Relaxed structures: P63/mmc Hf(10-10) on Fm-3m NbN(100)

3 cells of Hf(10-10) on 5 of NbN(100), with [1-210] along [011]; the film is strained by +3.4% and −2.1% in the plane and +0.1% along its normal. The learned potential PET-MAD placed the film on the substrate, for up to three pairs of terminations. DFT then relaxed up to 6 Å on each side of the interface, with the rest of the substrate held and the rest of the film rigid, and the same atoms of each slab alone.

The interface (Hf30N30Nb30), relaxed in r2SCAN+rVV10:
90
Lattice="3.1143 0 0 0 15.5714 0 0 0 38.4" pbc="T T F"
N 0.008 0.002 6.663
N 0.008 3.116 6.663
N 0.008 6.23 6.663
N 0.008 9.345 6.663
N 0.008 12.459 6.663
Nb 1.563 1.558 6.939
Nb 1.563 4.672 6.939
Nb 1.563 7.786 6.939
Nb 1.563 10.9 6.939
Nb 1.563 14.015 6.939
Nb 0.001 0.001 8.861
Nb 0.001 3.116 8.861
Nb 0.001 6.23 8.861
Nb 0.001 9.344 8.861
Nb 0.001 12.458 8.861
N 1.558 1.559 9.049
N 1.558 4.673 9.049
N 1.558 7.788 9.049
N 1.558 10.902 9.049
N 1.558 14.016 9.049
N 0 0 11.214
Nb 1.557 1.557 11.214
N 0 3.114 11.214
Nb 1.557 4.671 11.214
N 0 6.229 11.214
Nb 1.557 7.786 11.214
N 0 9.343 11.214
Nb 1.557 10.9 11.214
N 0 12.457 11.214
Nb 1.557 14.014 11.214
Nb 0.069 0.068 13.319
Nb 0.096 3.089 13.316
Nb 0.076 6.141 13.333
Nb 0.046 12.584 13.332
N 1.608 7.757 13.391
N 1.597 10.951 13.385
N 1.637 1.579 13.518
N 1.634 4.624 13.527
N 1.613 14.104 13.522
Nb 0.039 9.35 13.564
N 0.047 12.447 15.55
N 0.049 0.043 15.629
N 0.049 3.097 15.632
N 0.047 6.265 15.556
Nb 1.594 7.886 15.602
Nb 1.598 10.818 15.578
Nb 1.608 4.66 15.748
Nb 1.605 14.053 15.742
Nb 1.601 1.568 15.758
N 0.041 9.356 15.889
Nb 0.048 6.022 17.737
Nb 0.045 12.686 17.73
Nb 0.052 3.272 17.813
N 1.604 7.733 17.78
N 1.602 10.982 17.774
Nb 0.05 15.437 17.809
N 1.608 1.569 17.857
Nb 0.045 9.364 18.157
N 1.605 4.817 18.988
N 1.604 13.881 18.98
Hf 1.604 7.127 19.886
Hf 1.603 11.595 19.883
Hf 1.607 1.565 19.964
Hf 0.049 4.385 20.62
Hf 0.048 14.329 20.616
Hf 0.047 9.365 21.124
Hf 0.049 1.581 22.621
Hf 0.049 6.747 22.677
Hf 0.048 11.978 22.677
Hf 1.606 4.172 23.484
Hf 1.606 14.553 23.479
Hf 1.605 9.364 23.706
Hf 1.607 1.576 25.373
Hf 1.607 6.767 25.373
Hf 1.607 11.957 25.373
Hf 0.049 4.171 26.326
Hf 0.049 9.362 26.326
Hf 0.049 14.552 26.326
Hf 0.044 1.577 28.13
Hf 0.044 6.768 28.13
Hf 0.044 11.958 28.13
Hf 1.601 4.178 29.097
Hf 1.601 9.369 29.097
Hf 1.601 14.559 29.097
Hf 1.596 1.578 30.851
Hf 1.596 6.769 30.851
Hf 1.596 11.959 30.851
Hf 0.036 4.178 31.741
Hf 0.036 9.369 31.741
Hf 0.036 14.559 31.741

The strained slab of P63/mmc Hf(10-10) alone (Hf30), relaxed in r2SCAN+rVV10:
30
Lattice="3.1143 0 0 0 15.5714 0 0 0 25.6" pbc="T T F"
Hf 1.566 1.792 6.931
Hf 1.566 6.985 6.931
Hf 1.567 12.174 6.931
Hf 0.008 4.379 7.827
Hf 0.008 9.57 7.827
Hf 0.008 14.762 7.827
Hf 0.01 1.786 9.558
Hf 0.01 6.976 9.556
Hf 0.01 12.167 9.555
Hf 1.566 4.38 10.525
Hf 1.566 9.57 10.526
Hf 1.566 14.761 10.525
Hf 1.569 1.782 12.327
Hf 1.569 6.973 12.327
Hf 1.569 12.164 12.327
Hf 0.011 4.378 13.28
Hf 0.011 9.568 13.28
Hf 0.011 14.759 13.28
Hf 0.007 1.784 15.084
Hf 0.007 6.974 15.084
Hf 0.007 12.165 15.084
Hf 1.563 4.385 16.051
Hf 1.563 9.575 16.051
Hf 1.563 14.766 16.051
Hf 1.558 1.785 17.805
Hf 1.558 6.975 17.805
Hf 1.558 12.165 17.805
Hf 3.113 4.385 18.695
Hf 3.113 9.575 18.695
Hf 3.113 14.766 18.695
